Relaxed structures: MgZnGeS4

A uniaxial stress strained MgZnGeS4 along [110]. Positive strain is tensile. Indices refer to the conventional cell of the ordered crystal (I-4). The atoms and the rest of the lattice relaxed, so that the only stress is the imposed one.

MgZnGeS4 (I-4), relaxed in r2SCAN+SOC (our DFT code):
{"group": "I-4", "cell": {"a": 5.407, "c": 10.436}, "sites": [["Ge", "2b", 0, 0, 0.5], ["Mg", "2a", 0, 0, 0], ["S", "8g", 0.2235, 0.2383, 0.3698], ["Zn", "2d", 0, 0.5, 0.75]]}

MgZnGeS4 (I-4), -2.4% uniaxial strain along [110], relaxed in r2SCAN (our DFT code):
{"group": "C2", "cell": {"a": 7.463, "b": 10.576, "c": 5.321, "beta": 134.11}, "sites": [["Ge", "2a", 0, 0.4996, 0], ["Mg", "2a", 0, 0.0029, 0], ["S", "4c", 0.2249, 0.3688, 0.9833], ["S", "4c", 0.2395, 0.6292, 0.4595], ["Zn", "2b", 0, 0.7514, 0.5]]}

MgZnGeS4 (I-4), -2.4% uniaxial strain along [110], relaxed in PBEsol (our DFT code):
{"group": "C2", "cell": {"a": 7.418, "b": 10.421, "c": 5.287, "beta": 134.11}, "sites": [["Ge", "2a", 0, 0.4995, 0], ["Mg", "2a", 0, 0.0031, 0], ["S", "4c", 0.2209, 0.3652, 0.9744], ["S", "4c", 0.2443, 0.6328, 0.4599], ["Zn", "2b", 0, 0.7514, 0.5]]}

MgZnGeS4 (I-4), -2.4% uniaxial strain along [110], relaxed in r2SCAN+SOC (our DFT code):
{"group": "C2", "cell": {"a": 7.463, "b": 10.576, "c": 5.321, "beta": 134.11}, "sites": [["Ge", "2a", 0, 0.4996, 0], ["Mg", "2a", 0, 0.0029, 0], ["S", "4c", 0.2249, 0.3688, 0.9833], ["S", "4c", 0.2395, 0.6292, 0.4595], ["Zn", "2b", 0, 0.7514, 0.5]]}

MgZnGeS4 (I-4), -2.4% uniaxial strain along [110], relaxed in optB88-vdW (CP2K):
{"group": "C2", "cell": {"a": 7.484, "b": 10.61, "c": 5.33, "beta": 134.01}, "sites": [["Ge", "2a", 0, 0.499, 0], ["Mg", "2a", 0, 0.0036, 0], ["S", "4c", 0.218, 0.365, 0.9674], ["S", "4c", 0.2472, 0.6327, 0.4596], ["Zn", "2b", 0, 0.7519, 0.5]]}

MgZnGeS4 (I-4), -1.2% uniaxial strain along [110], relaxed in r2SCAN (our DFT code):
{"group": "C2", "cell": {"a": 7.555, "b": 10.508, "c": 5.365, "beta": 134.58}, "sites": [["Ge", "2a", 0, 0.4998, 0], ["Mg", "2a", 0, 0.0014, 0], ["S", "4c", 0.2242, 0.3693, 0.9843], ["S", "4c", 0.239, 0.6297, 0.4607], ["Zn", "2b", 0, 0.7507, 0.5]]}

MgZnGeS4 (I-4), -1.2% uniaxial strain along [110], relaxed in PBEsol (our DFT code):
{"group": "C2", "cell": {"a": 7.509, "b": 10.351, "c": 5.332, "beta": 134.58}, "sites": [["Ge", "2a", 0, 0.4998, 0], ["Mg", "2a", 0, 0.0015, 0], ["S", "4c", 0.2201, 0.3657, 0.9754], ["S", "4c", 0.2438, 0.6333, 0.4613], ["Zn", "2b", 0, 0.7507, 0.5]]}

MgZnGeS4 (I-4), -1.2% uniaxial strain along [110], relaxed in r2SCAN+SOC (our DFT code):
{"group": "C2", "cell": {"a": 7.555, "b": 10.507, "c": 5.365, "beta": 134.58}, "sites": [["Ge", "2a", 0, 0.4998, 0], ["Mg", "2a", 0, 0.0014, 0], ["S", "4c", 0.2241, 0.3693, 0.9843], ["S", "4c", 0.239, 0.6297, 0.4607], ["Zn", "2b", 0, 0.7507, 0.5]]}

MgZnGeS4 (I-4), +1.2% uniaxial strain along [110], relaxed in r2SCAN (our DFT code):
{"group": "C2", "cell": {"a": 7.652, "b": 10.363, "c": 5.435, "beta": 134.61}, "sites": [["Ge", "2a", 0, 0.5001, 0], ["Mg", "2a", 0, 0.9987, 0], ["S", "4c", 0.2252, 0.6307, 0.9878], ["S", "4c", 0.2368, 0.3702, 0.4597], ["Zn", "2b", 0, 0.2494, 0.5]]}

MgZnGeS4 (I-4), +1.2% uniaxial strain along [110], relaxed in PBEsol (our DFT code):
{"group": "C2", "cell": {"a": 7.607, "b": 10.204, "c": 5.402, "beta": 134.61}, "sites": [["Ge", "2a", 0, 0.5001, 0], ["Mg", "2a", 0, 0.9986, 0], ["S", "4c", 0.2213, 0.6344, 0.9793], ["S", "4c", 0.2415, 0.3666, 0.4603], ["Zn", "2b", 0, 0.2494, 0.5]]}

MgZnGeS4 (I-4), +1.2% uniaxial strain along [110], relaxed in r2SCAN+SOC (our DFT code):
{"group": "C2", "cell": {"a": 7.652, "b": 10.363, "c": 5.435, "beta": 134.61}, "sites": [["Ge", "2a", 0, 0.5001, 0], ["Mg", "2a", 0, 0.9987, 0], ["S", "4c", 0.2252, 0.6307, 0.9878], ["S", "4c", 0.2368, 0.3702, 0.4597], ["Zn", "2b", 0, 0.2494, 0.5]]}

MgZnGeS4 (I-4), +2.4% uniaxial strain along [110], relaxed in r2SCAN (our DFT code):
{"group": "C2", "cell": {"a": 7.659, "b": 10.287, "c": 5.465, "beta": 134.25}, "sites": [["Ge", "2a", 0, 0.5001, 0], ["Mg", "2a", 0, 0.9975, 0], ["S", "4c", 0.2269, 0.6311, 0.9904], ["S", "4c", 0.2354, 0.3706, 0.4579], ["Zn", "2b", 0, 0.2488, 0.5]]}

MgZnGeS4 (I-4), +2.4% uniaxial strain along [110], relaxed in PBEsol (our DFT code):
{"group": "C2", "cell": {"a": 7.614, "b": 10.126, "c": 5.433, "beta": 134.25}, "sites": [["Ge", "2a", 0, 0.5002, 0], ["Mg", "2a", 0, 0.9973, 0], ["S", "4c", 0.2232, 0.6349, 0.9822], ["S", "4c", 0.2401, 0.367, 0.4585], ["Zn", "2b", 0, 0.2488, 0.5]]}

MgZnGeS4 (I-4), +2.4% uniaxial strain along [110], relaxed in r2SCAN+SOC (our DFT code):
{"group": "C2", "cell": {"a": 7.658, "b": 10.287, "c": 5.465, "beta": 134.24}, "sites": [["Ge", "2a", 0, 0.5001, 0], ["Mg", "2a", 0, 0.9975, 0], ["S", "4c", 0.2269, 0.6312, 0.9905], ["S", "4c", 0.2354, 0.3706, 0.4578], ["Zn", "2b", 0, 0.2488, 0.5]]}

MgZnGeS4 (I-4), +2.4% uniaxial strain along [110], relaxed in optB88-vdW (CP2K):
{"group": "C2", "cell": {"a": 7.673, "b": 10.323, "c": 5.47, "beta": 134.13}, "sites": [["Ge", "2a", 0, 0.501, 0], ["Mg", "2a", 0, 0.9961, 0], ["S", "4c", 0.2198, 0.6355, 0.974], ["S", "4c", 0.2434, 0.3667, 0.4577], ["Zn", "2b", 0, 0.2484, 0.5]]}

MgZnGeS4 (I-4), +2.4% uniaxial strain along [110], other dimensions held, relaxed in r2SCAN (our DFT code):
{"group": "C2", "cell": {"a": 7.646, "b": 10.437, "c": 5.472, "beta": 134.32}, "sites": [["Ge", "2a", 0, 0.5001, 0], ["Mg", "2a", 0, 0.0023, 0], ["S", "4c", 0.2235, 0.6283, 0.4579], ["S", "4c", 0.235, 0.3699, 0.0069], ["Zn", "2b", 0, 0.2511, 0.5]]}

MgZnGeS4 (I-4), +2.4% uniaxial strain along [110], other dimensions held, relaxed in PBEsol (our DFT code):
{"group": "C2", "cell": {"a": 7.601, "b": 10.279, "c": 5.439, "beta": 134.32}, "sites": [["Ge", "2a", 0, 0.5, 0], ["Mg", "2a", 0, 0.0026, 0], ["S", "4c", 0.2195, 0.6319, 0.4586], ["S", "4c", 0.2394, 0.3663, 0.0148], ["Zn", "2b", 0, 0.2511, 0.5]]}

MgZnGeS4 (I-4), +2.4% uniaxial strain along [110], other dimensions held, relaxed in r2SCAN+SOC (our DFT code):
{"group": "C2", "cell": {"a": 7.647, "b": 10.436, "c": 5.472, "beta": 134.32}, "sites": [["Ge", "2a", 0, 0.5001, 0], ["Mg", "2a", 0, 0.0024, 0], ["S", "4c", 0.2235, 0.6283, 0.4579], ["S", "4c", 0.2349, 0.3699, 0.0068], ["Zn", "2b", 0, 0.2511, 0.5]]}

MgZnGeS4 (I-4), +2.4% uniaxial strain along [110], other dimensions held, relaxed in optB88-vdW (CP2K):
{"group": "C2", "cell": {"a": 7.668, "b": 10.472, "c": 5.488, "beta": 134.32}, "sites": [["Ge", "2a", 0, 0.4993, 0], ["Mg", "2a", 0, 0.0035, 0], ["S", "4c", 0.2154, 0.6323, 0.4582], ["S", "4c", 0.2441, 0.3656, 0.0233], ["Zn", "2b", 0, 0.2513, 0.5]]}
